Relaxed point defects in YNi4Ga2 (P42/mnm)

Each is one defect in a periodic cell, named by the atoms that it adds and removes. Nearby atoms may have rearranged, and its site needn't be the most stable one. Unless it was free, the lattice is the bulk crystal's, which may come from another functional.

One interstitial H atom (Ga8HNi16Y4), relaxed in r2SCAN with the lattice free:
29
Lattice="0 0 -7.5843 -7.1973 -0.0039 18.9608 0.0039 7.1973 -18.9608" pbc="T T T"
Ni -0.639 4.663 -17.063
Ni -2.529 6.553 -17.063
Ga -1.99 5.202 -15.172
Ni -0.622 4.678 -13.271
Ni -2.514 6.57 -13.271
Ni -1.09 2.965 -11.383
Ga -1.99 5.202 -11.37
Ni -4.227 6.102 -11.383
Ni -1.09 2.965 -7.575
Ni -4.227 6.102 -7.575
Ga -1.631 1.57 -5.687
Y -3.549 3.643 -5.687
Ga -5.621 5.56 -5.687
Ga -1.585 1.598 -1.895
Y -3.58 3.612 -1.895
Ga -5.594 5.607 -1.895
Ni -2.971 1.062 -0.014
Ni -6.13 4.221 -0.014
Ni -2.971 1.062 3.809
Ga -5.145 2.046 3.755
Ni -6.13 4.221 3.809
Ni -4.696 0.62 5.69
Ni -6.572 2.496 5.69
Ga -5.145 2.046 7.625
Ni -4.668 0.625 9.482
Ni -6.567 2.524 9.482
Y -7.183 0.009 11.354
H -6.288 0.903 13.274
Y -7.183 0.009 15.194
